Relaxed crystal structures

Co8FeS8 (Fm-3m), relaxed in r2SCAN:
{"group": "Fm-3m", "cell": {"a": 9.691}, "sites": [["Co", "32f", 0.3742, 0.3742, 0.3742], ["Fe", "4a", 0, 0, 0], ["S", "8c", 0.25, 0.25, 0.25], ["S", "24e", 0.2356, 0, 0]]}

Co3FeS8 (R-3), relaxed in r2SCAN:
{"group": "R-3", "cell": {"a": 7.91, "c": 10.214}, "sites": [["Fe", "3a", 0, 0, 0], ["Co", "9d", 0.5, 0, 0.5], ["S", "6c", 0, 0, 0.2027], ["S", "18f", 0.2782, 0.2647, 0.6353]]}

Co3FeS8 (R-3), relaxed in r2SCAN:
{"group": "R-3", "cell": {"a": 7.771, "c": 9.526}, "sites": [["Fe", "3a", 0, 0, 0], ["Co", "9e", 0.5, 0, 0], ["S", "6c", 0, 0, 0.3905], ["S", "18f", 0.237, 0.9815, 0.8719]]}

Co3MnS8 (R-3), relaxed in r2SCAN:
{"group": "R-3", "cell": {"a": 8.049, "c": 9.75}, "sites": [["Mn", "3a", 0, 0, 0], ["Co", "9e", 0.5, 0, 0], ["S", "6c", 0, 0, 0.3927], ["S", "18f", 0.2514, 0.9767, 0.8627]]}

Co3RhS8 (R-3), relaxed in r2SCAN:
{"group": "R-3", "cell": {"a": 7.911, "c": 9.68}, "sites": [["Rh", "3a", 0, 0, 0], ["Co", "9e", 0.5, 0, 0], ["S", "6c", 0, 0, 0.3925], ["S", "18f", 0.2435, 0.9791, 0.868]]}

Co3S2 (R32), relaxed in r2SCAN:
{"group": "R32", "cell": {"a": 5.678, "c": 7.088}, "sites": [["Co", "9e", 0.2608, 0, 0.5], ["S", "6c", 0, 0, 0.2546]]}

CoRh3S8 (R-3), relaxed in r2SCAN:
{"group": "R-3", "cell": {"a": 8.083, "c": 9.809}, "sites": [["Co", "3a", 0, 0, 0], ["Rh", "9e", 0.5, 0, 0], ["S", "6c", 0, 0, 0.3901], ["S", "18f", 0.2361, 0.9755, 0.8706]]}

Co3IrS8 (R-3), relaxed in r2SCAN:
{"group": "R-3", "cell": {"a": 7.906, "c": 9.695}, "sites": [["Ir", "3a", 0, 0, 0], ["Co", "9e", 0.5, 0, 0], ["S", "6c", 0, 0, 0.3927], ["S", "18f", 0.2429, 0.9801, 0.8684]]}

Co3AlS8 (R-3), relaxed in r2SCAN:
{"group": "R-3", "cell": {"a": 7.98, "c": 9.77}, "sites": [["Al", "3a", 0, 0, 0], ["Co", "9e", 0.5, 0, 0], ["S", "6c", 0, 0, 0.3929], ["S", "18f", 0.2471, 0.9783, 0.8653]]}

FeTi2S4 (C2/m), relaxed in r2SCAN:
{"group": "I2/m", "cell": {"a": 5.981, "b": 3.44, "c": 11.514, "beta": 90.04}, "sites": [["Fe", "2a", 0, 0, 0], ["Ti", "4i", 0.9837, 0, 0.2553], ["S", "4i", 0.3366, 0, 0.3706], ["S", "4i", 0.3283, 0, 0.8792]]}
